Relaxed crystal structures

LaAlSiO (P4/nmm), relaxed in HSE06:
{"group": "P4/nmm", "origin": 2, "cell": {"a": 4.077, "c": 9.296}, "sites": [["La", "2c", 0.25, 0.25, 0.1298], ["Al", "2b", 0.75, 0.25, 0.5], ["Si", "2c", 0.25, 0.25, 0.6637], ["O", "2a", 0.75, 0.25, 0]]}

LaMgAsO (P4/nmm), relaxed in HSE06:
{"group": "P4/nmm", "origin": 2, "cell": {"a": 4.202, "c": 9.232}, "sites": [["La", "2c", 0.25, 0.25, 0.1245], ["Mg", "2b", 0.75, 0.25, 0.5], ["As", "2c", 0.25, 0.25, 0.6749], ["O", "2a", 0.75, 0.25, 0]]}

CaLa2Ga4As4O2 (P-3m1), relaxed in HSE06:
{"group": "P-3m1", "cell": {"a": 4.011, "c": 20.314}, "sites": [["La", "2d", "1/3", "2/3", 0.0751], ["O", "2d", "1/3", "2/3", 0.9564], ["As", "2c", 0, 0, 0.1845], ["Ga", "2d", "1/3", "2/3", 0.7659], ["Ga", "2d", "1/3", "2/3", 0.6452], ["As", "2d", "1/3", "2/3", 0.4051], ["Ca", "1b", 0, 0, 0.5]]}

NaLa2Ga3GeAs4O2 (P3m1), relaxed in HSE06:
{"group": "P3m1", "cell": {"a": 3.984, "c": 20.986}, "sites": [["La", "1b", "1/3", "2/3", 0.0757], ["La", "1c", "2/3", "1/3", 0.9288], ["O", "1b", "1/3", "2/3", 0.9538], ["O", "1c", "2/3", "1/3", 0.0396], ["As", "1a", 0, 0, 0.1762], ["Ga", "1c", "2/3", "1/3", 0.2281], ["Ga", "1c", "2/3", "1/3", 0.3458], ["As", "1b", "1/3", "2/3", 0.3906], ["Na", "1a", 0, 0, 0.4772], ["As", "1c", "2/3", "1/3", 0.6013], ["Ge", "1b", "1/3", "2/3", 0.6525], ["Ga", "1b", "1/3", "2/3", 0.7699], ["As", "1a", 0, 0, 0.8147]]}

NaLa2Ga3GeAs4O2 (P21/m), relaxed in HSE06:
{"group": "P2_1/m", "cell": {"a": 6.891, "b": 3.974, "c": 20.826, "beta": 90.07}, "sites": [["La", "2e", 0.9163, 0.25, 0.0736], ["La", "2e", 0.5824, 0.25, 0.9259], ["O", "2e", 0.5822, 0.25, 0.0428], ["O", "2e", 0.915, 0.25, 0.9572], ["As", "2e", 0.2504, 0.25, 0.1818], ["As", "2e", 0.2491, 0.25, 0.8196], ["Ga", "2e", 0.586, 0.25, 0.2312], ["Ga", "2e", 0.9176, 0.25, 0.7715], ["Ga", "2e", 0.5788, 0.25, 0.3482], ["Ge", "2e", 0.9111, 0.25, 0.6526], ["As", "2e", 0.9202, 0.25, 0.3957], ["As", "2e", 0.5856, 0.25, 0.6026], ["Na", "2e", 0.2526, 0.25, 0.4973]]}

KLa2Ga3GeAs4O2 (P21/m), relaxed in HSE06:
{"group": "P2_1/m", "cell": {"a": 6.921, "b": 3.992, "c": 21.411, "beta": 90.05}, "sites": [["La", "2e", 0.9162, 0.25, 0.0713], ["La", "2e", 0.5826, 0.25, 0.9282], ["O", "2e", 0.582, 0.25, 0.0415], ["O", "2e", 0.915, 0.25, 0.9585], ["As", "2e", 0.2499, 0.25, 0.1763], ["As", "2e", 0.2491, 0.25, 0.825], ["Ga", "2e", 0.5856, 0.25, 0.224], ["Ga", "2e", 0.9178, 0.25, 0.7784], ["Ga", "2e", 0.5778, 0.25, 0.3377], ["Ge", "2e", 0.9114, 0.25, 0.6627], ["As", "2e", 0.9191, 0.25, 0.3833], ["As", "2e", 0.5858, 0.25, 0.615], ["K", "2e", 0.2508, 0.25, 0.4999]]}

KLa2Ga3Ge5As4O2 (P21/m), relaxed in HSE06:
{"group": "P2_1/m", "cell": {"a": 6.931, "b": 3.999, "c": 28.043, "beta": 94.76}, "sites": [["La", "2e", 0.9351, 0.25, 0.0547], ["La", "2e", 0.565, 0.25, 0.9453], ["O", "2e", 0.5944, 0.25, 0.0317], ["O", "2e", 0.9063, 0.25, 0.9682], ["As", "2e", 0.295, 0.25, 0.134], ["As", "2e", 0.2047, 0.25, 0.8652], ["Ga", "2e", 0.6392, 0.25, 0.1706], ["Ga", "2e", 0.8581, 0.25, 0.8295], ["Ge", "2e", 0.6728, 0.25, 0.2584], ["Ge", "2e", 0.8328, 0.25, 0.7419], ["Ge", "2e", 0.0145, 0.25, 0.2884], ["Ge", "2e", 0.4883, 0.25, 0.7133], ["Ga", "2e", 0.0364, 0.25, 0.3757], ["Ge", "2e", 0.4526, 0.25, 0.6247], ["As", "2e", 0.3893, 0.25, 0.4104], ["As", "2e", 0.115, 0.25, 0.5882], ["K", "2e", 0.7508, 0.25, 0.4999]]}

KLa2Ga3Ge5As4O2 (Pm), relaxed in HSE06:
{"group": "Pm", "cell": {"a": 6.923, "b": 3.995, "c": 28.114, "beta": 94.71}, "sites": [["La", "1a", 0.9349, 0, 0.0545], ["La", "1b", 0.4349, 0.5, 0.0545], ["O", "1a", 0.5943, 0, 0.0316], ["O", "1b", 0.0936, 0.5, 0.0316], ["As", "1a", 0.2946, 0, 0.1337], ["As", "1b", 0.7949, 0.5, 0.1345], ["Ga", "1a", 0.6388, 0, 0.1702], ["Ga", "1b", 0.1415, 0.5, 0.1701], ["Ge", "1a", 0.6721, 0, 0.2578], ["Ge", "1b", 0.1664, 0.5, 0.2575], ["Ge", "1a", 0.0137, 0, 0.2878], ["Ge", "1b", 0.5109, 0.5, 0.286], ["Ga", "1a", 0.0354, 0, 0.3749], ["Ge", "1b", 0.5466, 0.5, 0.3744], ["As", "1a", 0.3883, 0, 0.4094], ["As", "1b", 0.884, 0.5, 0.411], ["K", "1a", 0.7489, 0, 0.4994], ["K", "1b", 0.2489, 0.5, 0.4997], ["As", "1a", 0.4429, 0, 0.588], ["As", "1b", 0.9487, 0.5, 0.5898], ["Ge", "1a", 0.1303, 0, 0.6248], ["Ga", "1b", 0.6185, 0.5, 0.6241], ["Ge", "1a", 0.1534, 0, 0.7131], ["Ge", "1b", 0.6552, 0.5, 0.7111], ["Ge", "1a", 0.8276, 0, 0.7416], ["Ge", "1b", 0.3339, 0.5, 0.7413], ["Ga", "1a", 0.8607, 0, 0.8294], ["Ga", "1b", 0.3591, 0.5, 0.8294], ["As", "1a", 0.2057, 0, 0.8658], ["As", "1b", 0.7049, 0.5, 0.8656], ["La", "1a", 0.5653, 0, 0.9453], ["La", "1b", 0.065, 0.5, 0.9452], ["O", "1a", 0.9062, 0, 0.9682], ["O", "1b", 0.406, 0.5, 0.9682]]}

KLa2Ga3Ge5As4O2 (P2/m), relaxed in HSE06:
{"group": "P2/m", "cell": {"a": 6.93, "b": 3.999, "c": 28.047, "beta": 94.76}, "sites": [["La", "2m", 0.6849, 0, 0.0547], ["La", "2n", 0.1851, 0.5, 0.0546], ["O", "2m", 0.3443, 0, 0.0317], ["O", "2n", 0.8438, 0.5, 0.0318], ["As", "2m", 0.045, 0, 0.1339], ["As", "2n", 0.5453, 0.5, 0.1349], ["Ga", "2m", 0.389, 0, 0.1706], ["Ga", "2n", 0.8921, 0.5, 0.1705], ["Ge", "2m", 0.4226, 0, 0.2585], ["Ge", "2n", 0.9173, 0.5, 0.258], ["Ge", "2m", 0.7646, 0, 0.2882], ["Ge", "2n", 0.2617, 0.5, 0.2868], ["Ga", "2m", 0.786, 0, 0.3754], ["Ge", "2n", 0.2977, 0.5, 0.3755], ["As", "2m", 0.1385, 0, 0.4104], ["As", "2n", 0.6358, 0.5, 0.4117], ["K", "1g", 0.5, 0, 0.5], ["K", "1f", 0, 0.5, 0.5]]}
